Relaxed structures: Pm-3m TiIr3(100) on F-43m CdSe(100)

5 cells of TiIr3(100) on 4 of CdSe(100), with [02-1] along [01-1]; the film is strained by +0.6% and +0.6% in the plane and −0.5% along its normal. The learned potential PET-MAD placed the film on the substrate, for up to three pairs of terminations. DFT then relaxed up to 6 Å on each side of the interface, with the rest of the substrate held and the rest of the film rigid, and the same atoms of each slab alone.

The interface (32 Cd, 45 Ir, 32 Se and 15 Ti atoms), relaxed in r2SCAN+rVV10:
124
Lattice="0 8.6421 0 -8.6421 0 0 0 0 46.08" pbc="T T F"
Cd -4.329 4.314 6.64
Cd -0.008 8.635 6.64
Se -2.452 -0.001 6.758
Se -6.773 4.32 6.758
Se -1.885 4.318 6.758
Se -6.206 8.639 6.758
Cd -6.486 2.158 8.315
Cd -2.165 2.159 8.318
Cd -6.486 6.48 8.318
Cd -2.165 6.479 8.315
Se -0.004 2.148 9.866
Se -4.327 2.174 9.866
Se -4.325 6.469 9.866
Se -0.006 6.495 9.866
Cd -4.321 0 11.382
Cd 0 0 11.382
Cd -4.321 4.321 11.382
Cd 0 4.321 11.382
Se -6.482 0 12.91
Se -2.16 0 12.91
Se -6.482 4.321 12.91
Se -2.16 4.321 12.91
Cd -6.482 2.16 14.438
Cd -2.16 2.16 14.438
Cd -6.482 6.482 14.438
Cd -2.16 6.482 14.438
Se -4.321 2.16 15.966
Se 0 2.16 15.966
Se -4.321 6.482 15.966
Se 0 6.482 15.966
Cd -4.321 0 17.493
Cd 0 0 17.493
Cd -4.321 4.321 17.493
Cd 0 4.321 17.493
Se -6.482 0 19.021
Se -2.16 0 19.021
Se -6.482 4.321 19.021
Se -2.16 4.321 19.021
Cd -6.482 2.16 20.549
Cd -2.16 2.16 20.549
Cd -6.482 6.482 20.549
Cd -2.16 6.482 20.549
Se -4.321 2.16 22.076
Se 0 2.16 22.076
Se -4.321 6.482 22.076
Se 0 6.482 22.076
Cd -4.321 0 23.604
Cd 0 0 23.604
Cd -4.321 4.321 23.604
Cd 0 4.321 23.604
Se -6.502 3.973 25.028
Se -2.115 4.564 25.142
Se -2.216 8.299 25.144
Se -6.46 0.168 25.157
Cd -2.042 2.101 25.951
Cd -6.617 6.352 26.059
Cd -6.696 3.464 27.618
Se -4.025 2.499 27.751
Se -8.532 6.835 27.792
Cd -3.125 8.285 27.801
Cd -6.239 0.404 27.883
Cd -1.796 4.777 27.851
Se -0.484 1.523 28.311
Se -4.749 5.773 28.252
Ir -7.189 2.215 29.93
Ir -3.657 3.992 29.869
Ir -1.94 0.476 30.044
Ir -0.244 5.642 29.963
Ir -5.382 7.454 29.974
Ti -8.046 8.209 30.043
Ti -4.518 1.369 30.055
Ti -6.335 4.845 30.143
Ti -1.094 3.104 30.176
Ti -2.808 6.579 30.163
Ir -6.285 0.498 31.837
Ir -2.844 2.247 31.848
Ir -5.427 3.087 31.797
Ir -4.542 5.68 31.839
Ir -0.213 1.35 31.892
Ir -8.016 3.946 31.874
Ir -1.969 4.826 31.891
Ir -7.145 6.555 31.851
Ir -1.082 7.406 31.879
Ir -3.689 8.293 31.883
Ir -1.963 0.503 33.809
Ti -4.568 1.364 33.827
Ir -7.136 2.233 33.805
Ti -1.098 3.089 33.841
Ir -3.703 3.951 33.802
Ti -6.272 4.816 33.836
Ir -0.225 5.685 33.811
Ti -2.829 6.546 33.846
Ir -5.426 7.409 33.8
Ti -7.998 8.286 33.844
Ir -6.283 0.499 35.697
Ir -0.232 1.364 35.699
Ir -2.826 2.228 35.697
Ir -5.417 3.092 35.699
Ir -8.011 3.956 35.697
Ir -1.96 4.821 35.699
Ir -4.554 5.685 35.697
Ir -7.146 6.549 35.699
Ir -1.098 7.413 35.697
Ir -3.689 8.278 35.699
Ir -1.962 0.498 37.636
Ti -4.553 1.366 37.62
Ir -7.147 2.227 37.636
Ti -1.096 3.095 37.62
Ir -3.69 3.955 37.636
Ti -6.281 4.823 37.62
Ir -0.233 5.684 37.636
Ti -2.824 6.551 37.62
Ir -5.418 7.412 37.636
Ti -8.009 8.28 37.62
Ir -6.278 0.499 39.426
Ir -0.231 1.362 39.426
Ir -2.821 2.228 39.426
Ir -5.416 3.09 39.426
Ir -8.006 3.956 39.426
Ir -1.959 4.819 39.426
Ir -4.549 5.685 39.426
Ir -7.144 6.547 39.426
Ir -1.092 7.413 39.426
Ir -3.687 8.275 39.426

The strained slab of Pm-3m TiIr3(100) alone (45 Ir and 15 Ti atoms), relaxed in r2SCAN+rVV10:
60
Lattice="0 8.6421 0 -8.6421 0 0 0 0 23.04" pbc="T T F"
Ir -1.954 0.489 6.847
Ir -7.139 2.217 6.847
Ir -3.682 3.946 6.847
Ir -0.226 5.674 6.847
Ir -5.411 7.402 6.847
Ti -4.548 1.356 6.936
Ti -1.091 3.084 6.936
Ti -6.276 4.813 6.936
Ti -2.82 6.541 6.936
Ti -8.005 8.27 6.936
Ir -6.276 0.49 8.688
Ir -0.226 1.354 8.688
Ir -2.819 2.218 8.688
Ir -5.411 3.083 8.688
Ir -8.004 3.947 8.688
Ir -1.954 4.811 8.688
Ir -4.547 5.675 8.688
Ir -7.14 6.539 8.688
Ir -1.09 7.403 8.688
Ir -3.683 8.268 8.688
Ir -1.954 0.49 10.623
Ir -7.14 2.218 10.623
Ir -3.683 3.947 10.623
Ir -0.226 5.675 10.623
Ir -5.411 7.404 10.623
Ti -4.547 1.355 10.657
Ti -1.091 3.083 10.657
Ti -6.276 4.811 10.657
Ti -2.819 6.54 10.657
Ti -8.004 8.268 10.657
Ir -6.276 0.49 12.514
Ir -0.226 1.354 12.515
Ir -2.82 2.218 12.514
Ir -5.411 3.083 12.515
Ir -8.005 3.946 12.514
Ir -1.954 4.811 12.515
Ir -4.548 5.675 12.514
Ir -7.139 6.539 12.515
Ir -1.091 7.403 12.514
Ir -3.682 8.268 12.515
Ti -4.546 1.356 14.436
Ti -1.089 3.085 14.436
Ti -6.275 4.813 14.436
Ti -2.818 6.542 14.436
Ti -8.003 8.27 14.436
Ir -1.955 0.488 14.453
Ir -7.14 2.217 14.453
Ir -3.683 3.945 14.453
Ir -0.227 5.674 14.453
Ir -5.412 7.402 14.453
Ir -6.271 0.489 16.243
Ir -0.224 1.352 16.243
Ir -2.814 2.218 16.243
Ir -5.409 3.08 16.243
Ir -8 3.946 16.243
Ir -1.952 4.809 16.243
Ir -4.543 5.675 16.243
Ir -7.138 6.537 16.243
Ir -1.086 7.403 16.243
Ir -3.681 8.265 16.243

The interface (32 Cd, 45 Ir, 32 Se and 15 Ti atoms), relaxed in r2SCAN+rVV10:
124
Lattice="0 8.6421 0 -8.6421 0 0 0 0 50.4" pbc="T T F"
Se -6.499 4.314 7.689
Se -2.178 8.635 7.689
Cd -2.158 1.644 9.562
Cd -6.486 2.676 9.573
Cd -6.479 5.965 9.562
Cd -2.165 6.997 9.573
Se -4.322 2.162 11.019
Se -0.007 2.163 11.026
Se -4.329 6.485 11.026
Se -0.001 6.483 11.019
Cd -8.619 0.001 12.566
Cd -4.342 0.005 12.569
Cd -4.298 4.322 12.566
Cd -0.021 4.327 12.569
Se -6.482 0 14.087
Se -2.16 0 14.087
Se -6.482 4.321 14.087
Se -2.16 4.321 14.087
Cd -6.482 2.16 15.615
Cd -2.16 2.16 15.615
Cd -6.482 6.482 15.615
Cd -2.16 6.482 15.615
Se -4.321 2.16 17.143
Se 0 2.16 17.143
Se -4.321 6.482 17.143
Se 0 6.482 17.143
Cd -4.321 0 18.67
Cd 0 0 18.67
Cd -4.321 4.321 18.67
Cd 0 4.321 18.67
Se -6.482 0 20.198
Se -2.16 0 20.198
Se -6.482 4.321 20.198
Se -2.16 4.321 20.198
Cd -6.482 2.16 21.726
Cd -2.16 2.16 21.726
Cd -6.482 6.482 21.726
Cd -2.16 6.482 21.726
Se -4.321 2.16 23.254
Se 0 2.16 23.254
Se -4.321 6.482 23.254
Se 0 6.482 23.254
Cd -4.321 0 24.781
Cd 0 0 24.781
Cd -4.321 4.321 24.781
Cd 0 4.321 24.781
Se -6.482 0 26.309
Se -2.16 0 26.309
Se -6.482 4.321 26.309
Se -2.16 4.321 26.309
Cd -2.204 2.201 27.845
Cd -6.497 6.518 27.791
Cd -2.098 6.45 27.828
Cd -6.424 2.124 27.881
Se -0.025 2.039 29.349
Se -4.313 6.622 29.275
Se -8.578 6.274 29.366
Se -4.284 2.229 29.465
Cd -5.071 4.55 30.791
Cd -0.572 8.411 30.818
Cd -8.037 4.055 30.999
Cd -3.638 8.559 30.992
Se -6.42 0.555 31.646
Se -2.19 4.83 31.624
Ir -6.386 4.837 33.196
Ir -2.882 6.641 33.23
Ir -4.641 1.365 33.262
Ir -1.192 3.196 33.264
Ti -5.533 7.374 33.347
Ir -8.077 8.343 33.302
Ti -2.009 0.571 33.408
Ti -7.233 2.314 33.389
Ti -3.82 3.993 33.425
Ti -0.283 5.785 33.359
Ir -0.316 1.44 35.131
Ir -2.909 2.279 35.126
Ir -5.523 3.133 35.148
Ir -4.638 5.737 35.115
Ir -7.22 6.593 35.136
Ir -1.178 7.483 35.138
Ir -3.77 8.327 35.132
Ir -6.353 0.541 35.165
Ir -8.102 4.031 35.155
Ir -2.038 4.897 35.153
Ti -2.048 0.555 37.112
Ir -4.634 1.431 37.081
Ti -7.229 2.283 37.114
Ir -1.177 3.155 37.082
Ti -3.769 4.017 37.109
Ir -6.362 4.874 37.084
Ti -0.315 5.741 37.117
Ir -2.918 6.603 37.075
Ti -5.495 7.47 37.115
Ir -8.088 8.328 37.08
Ir -6.364 0.557 38.973
Ir -0.316 1.421 38.972
Ir -2.907 2.286 38.973
Ir -5.501 3.15 38.972
Ir -8.092 4.014 38.973
Ir -2.044 4.878 38.972
Ir -4.635 5.742 38.973
Ir -7.229 6.606 38.972
Ir -1.178 7.471 38.973
Ir -3.772 8.335 38.972
Ti -2.042 0.559 40.894
Ir -4.636 1.42 40.91
Ti -7.227 2.288 40.894
Ir -1.179 3.148 40.91
Ti -3.771 4.016 40.894
Ir -6.365 4.877 40.91
Ti -0.314 5.745 40.894
Ir -2.908 6.605 40.91
Ti -5.499 7.473 40.894
Ir -8.093 8.334 40.91
Ir -6.362 0.555 42.701
Ir -0.31 1.421 42.7
Ir -2.905 2.283 42.701
Ir -5.496 3.149 42.7
Ir -8.091 4.012 42.701
Ir -2.039 4.878 42.7
Ir -4.634 5.74 42.701
Ir -7.224 6.606 42.7
Ir -1.177 7.468 42.701
Ir -3.767 8.335 42.7

The interface (32 Cd, 45 Ir, 32 Se and 15 Ti atoms), relaxed in r2SCAN+rVV10:
124
Lattice="0 8.6421 0 -8.6421 0 0 0 0 48" pbc="T T F"
Se -6.499 4.314 6.534
Se -2.178 8.635 6.534
Cd -2.158 1.644 8.408
Cd -6.486 2.676 8.418
Cd -6.479 5.965 8.408
Cd -2.165 6.997 8.418
Se -4.322 2.162 9.865
Se -0.007 2.163 9.871
Se -4.329 6.485 9.871
Se -0.001 6.483 9.865
Cd -8.619 0.001 11.412
Cd -4.342 0.005 11.414
Cd -4.298 4.322 11.412
Cd -0.021 4.327 11.414
Se -6.482 0 12.933
Se -2.16 0 12.933
Se -6.482 4.321 12.933
Se -2.16 4.321 12.933
Cd -6.482 2.16 14.46
Cd -2.16 2.16 14.46
Cd -6.482 6.482 14.46
Cd -2.16 6.482 14.46
Se -4.321 2.16 15.988
Se 0 2.16 15.988
Se -4.321 6.482 15.988
Se 0 6.482 15.988
Cd -4.321 0 17.516
Cd 0 0 17.516
Cd -4.321 4.321 17.516
Cd 0 4.321 17.516
Se -6.482 0 19.044
Se -2.16 0 19.044
Se -6.482 4.321 19.044
Se -2.16 4.321 19.044
Cd -6.482 2.16 20.571
Cd -2.16 2.16 20.571
Cd -6.482 6.482 20.571
Cd -2.16 6.482 20.571
Se -4.321 2.16 22.099
Se 0 2.16 22.099
Se -4.321 6.482 22.099
Se 0 6.482 22.099
Cd -4.321 0 23.627
Cd 0 0 23.627
Cd -4.321 4.321 23.627
Cd 0 4.321 23.627
Se -6.482 0 25.154
Se -2.16 0 25.154
Se -6.482 4.321 25.154
Se -2.16 4.321 25.154
Cd -6.484 2.127 26.684
Cd -2.288 2.204 26.681
Cd -2.032 6.438 26.681
Cd -6.477 6.515 26.683
Se -0.087 1.82 28.123
Se -4.232 6.827 28.122
Se -4.411 2.569 28.252
Se -8.55 6.077 28.252
Cd -3.572 0.41 29.604
Cd -0.746 8.236 29.604
Cd -7.914 3.659 29.813
Cd -5.047 4.99 29.813
Se -6.48 0.005 30.458
Se -2.159 4.326 30.47
Ir -2.159 0.005 32.012
Ir -7.347 1.759 32.026
Ir -1.289 2.591 32.002
Ir -3.892 3.444 32.017
Ir -0.427 5.209 32.017
Ir -3.03 6.062 32.002
Ir -5.614 6.894 32.026
Ir -4.738 0.88 32.058
Ir -6.48 4.326 32.057
Ir -8.222 7.773 32.059
Ir -3.001 1.728 33.844
Ti -2.159 4.326 33.85
Ir -1.317 6.924 33.844
Ir -6.48 0.005 33.877
Ti -0.413 0.847 33.857
Ti -5.655 2.594 33.871
Ir -8.226 3.477 33.85
Ir -4.734 5.176 33.85
Ti -7.305 6.059 33.871
Ti -3.905 7.806 33.856
Ir -2.159 0.005 35.789
Ir -4.748 0.872 35.781
Ir -7.348 1.735 35.78
Ir -1.289 2.602 35.795
Ir -3.882 3.454 35.792
Ir -6.48 4.327 35.784
Ir -0.436 5.199 35.792
Ir -3.028 6.052 35.795
Ir -5.612 6.917 35.78
Ir -8.212 7.782 35.781
Ti -0.433 0.871 37.631
Ti -5.619 2.599 37.631
Ti -2.162 4.328 37.631
Ti -7.347 6.056 37.631
Ti -3.89 7.785 37.631
Ir -6.479 0.005 37.694
Ir -3.022 1.733 37.694
Ir -8.207 3.462 37.694
Ir -4.75 5.19 37.694
Ir -1.294 6.918 37.694
Ir -2.157 0.004 39.609
Ir -4.747 0.868 39.611
Ir -7.342 1.733 39.609
Ir -1.291 2.597 39.611
Ir -3.885 3.461 39.609
Ir -6.476 4.325 39.611
Ir -0.429 5.19 39.609
Ir -3.019 6.053 39.611
Ir -5.614 6.918 39.609
Ir -8.204 7.782 39.611
Ti -0.43 0.872 41.387
Ti -5.615 2.601 41.387
Ti -2.158 4.329 41.387
Ti -7.344 6.057 41.387
Ti -3.887 7.786 41.387
Ir -6.474 0.003 41.493
Ir -3.017 1.732 41.493
Ir -8.203 3.46 41.493
Ir -4.746 5.188 41.493
Ir -1.289 6.917 41.493

The strained slab of Pm-3m TiIr3(100) alone (45 Ir and 15 Ti atoms), relaxed in r2SCAN+rVV10:
60
Lattice="0 8.6421 0 -8.6421 0 0 0 0 23.04" pbc="T T F"
Ir -2.162 0.008 6.802
Ir -4.754 0.873 6.802
Ir -7.347 1.736 6.802
Ir -1.297 2.601 6.802
Ir -3.89 3.465 6.802
Ir -6.482 4.33 6.802
Ir -0.433 5.193 6.802
Ir -3.026 6.058 6.802
Ir -5.618 6.921 6.802
Ir -8.211 7.787 6.802
Ir -6.482 0.008 8.606
Ti -0.434 0.873 8.594
Ir -3.025 1.736 8.606
Ti -5.619 2.602 8.594
Ir -8.211 3.465 8.606
Ti -2.162 4.33 8.594
Ir -4.754 5.193 8.606
Ti -7.347 6.058 8.594
Ir -1.297 6.922 8.606
Ti -3.891 7.787 8.594
Ir -2.162 0.008 10.539
Ir -4.755 0.873 10.539
Ir -7.347 1.736 10.539
Ir -1.298 2.601 10.539
Ir -3.89 3.465 10.539
Ir -6.483 4.33 10.539
Ir -0.433 5.193 10.539
Ir -3.026 6.058 10.539
Ir -5.619 6.922 10.539
Ir -8.211 7.786 10.539
Ir -6.482 0.008 12.444
Ti -0.436 0.874 12.381
Ir -3.025 1.736 12.444
Ti -5.622 2.603 12.381
Ir -8.21 3.465 12.444
Ti -2.165 4.331 12.381
Ir -4.753 5.193 12.444
Ti -7.35 6.059 12.381
Ir -1.297 6.921 12.444
Ti -3.893 7.788 12.381
Ir -2.16 0.007 14.359
Ir -4.75 0.871 14.361
Ir -7.345 1.736 14.359
Ir -1.294 2.6 14.361
Ir -3.889 3.464 14.359
Ir -6.479 4.328 14.361
Ir -0.432 5.193 14.359
Ir -3.022 6.056 14.361
Ir -5.617 6.921 14.359
Ir -8.207 7.785 14.361
Ti -0.433 0.875 16.137
Ti -5.618 2.604 16.137
Ti -2.161 4.332 16.137
Ti -7.347 6.06 16.137
Ti -3.89 7.789 16.137
Ir -6.477 0.006 16.242
Ir -3.02 1.734 16.242
Ir -8.206 3.463 16.242
Ir -4.749 5.191 16.242
Ir -1.292 6.92 16.242
